Relaxed crystal structures

Ca7N (R-3m), relaxed in r2SCAN+rVV10:
{"group": "R-3m", "cell": {"a": 3.758, "c": 67.514}, "sites": [["N", "3a", 0, 0, 0], ["Ca", "6c", 0, 0, 0.3512], ["Ca", "6c", 0, 0, 0.0703], ["Ca", "6c", 0, 0, 0.2147], ["Ca", "3b", 0, 0, 0.5]]}

Ca7N (R-3), relaxed in r2SCAN+rVV10:
{"group": "R-3", "cell": {"a": 10.081, "c": 9.424}, "sites": [["N", "3a", 0, 0, 0], ["Ca", "3b", 0, 0, 0.5], ["Ca", "18f", 0.066, 0.2241, 0.1486]]}

Ca7N (P-3m1), relaxed in r2SCAN+rVV10:
{"group": "P-3m1", "cell": {"a": 3.755, "c": 22.565}, "sites": [["N", "1a", 0, 0, 0], ["Ca", "2d", "1/3", "2/3", 0.0535], ["Ca", "2c", 0, 0, 0.211], ["Ca", "2d", "1/3", "2/3", 0.3558], ["Ca", "1b", 0, 0, 0.5]]}

Ca7MgN (F-43m), relaxed in r2SCAN+rVV10:
{"group": "F-43m", "cell": {"a": 10.577}, "sites": [["N", "4a", 0, 0, 0], ["Ca", "24f", 0.233, 0, 0], ["Ca", "4c", 0.25, 0.25, 0.25], ["Mg", "4d", 0.75, 0.75, 0.75]]}

Ca7N (C2/m), relaxed in r2SCAN+rVV10:
{"group": "C2/m", "cell": {"a": 16.158, "b": 3.78, "c": 9.463, "beta": 109.13}, "sites": [["N", "2a", 0, 0, 0], ["Ca", "4i", 0.558, 0, 0.1799], ["Ca", "4i", 0.1339, 0, 0.9374], ["Ca", "4i", 0.7149, 0, 0.6466], ["Ca", "2c", 0, 0, 0.5]]}

Ca6N (P-3m1), relaxed in r2SCAN+rVV10:
{"group": "P-3m1", "cell": {"a": 3.749, "c": 19.256}, "sites": [["N", "1a", 0, 0, 0], ["Ca", "2d", "1/3", "2/3", 0.0627], ["Ca", "2c", 0, 0, 0.2441], ["Ca", "2d", "2/3", "1/3", 0.4137]]}

Ca6N (R-3), relaxed in r2SCAN+rVV10:
{"group": "R-3", "cell": {"a": 6.612, "c": 18.734}, "sites": [["N", "3a", 0, 0, 0], ["Ca", "18f", 0.3006, 0.3017, 0.0767]]}
